Relaxed crystal structures

Cs4PbCl6 (R-3c), relaxed in r2SCAN+rVV10:
{"group": "R-3c", "cell": {"a": 13.038, "c": 16.575}, "sites": [["Cs", "6a", 0, 0, 0.25], ["Cs", "18e", 0.3738, 0, 0.25], ["Pb", "6b", 0, 0, 0], ["Cl", "36f", 0.0278, 0.1928, 0.3986]]}

CsCl3 (Pnma), relaxed in r2SCAN+rVV10:
{"group": "Pnma", "cell": {"a": 8.946, "b": 6.257, "c": 9.334}, "sites": [["Cs", "4c", 0.8057, 0.25, 0.45], ["Cl", "4c", 0.1906, 0.25, 0.3948], ["Cl", "4c", 0.3876, 0.25, 0.5742], ["Cl", "4c", 0.5581, 0.25, 0.7444]]}

PbCl2 (Fm-3m), relaxed in r2SCAN:
{"group": "Fm-3m", "cell": {"a": 7.006}, "sites": [["Pb", "4a", 0, 0, 0], ["Cl", "8c", 0.25, 0.25, 0.25]]}
